Relaxed crystal structures

CsCdBr3 (Imma), relaxed in r2SCAN+rVV10:
{"group": "Imma", "cell": {"a": 7.766, "b": 10.979, "c": 7.777}, "sites": [["Cs", "4e", 0, 0.25, 0.5], ["Cd", "4a", 0, 0, 0], ["Br", "4e", 0, 0.25, 0.0124], ["Br", "8g", 0.25, 0.5063, 0.25]]}
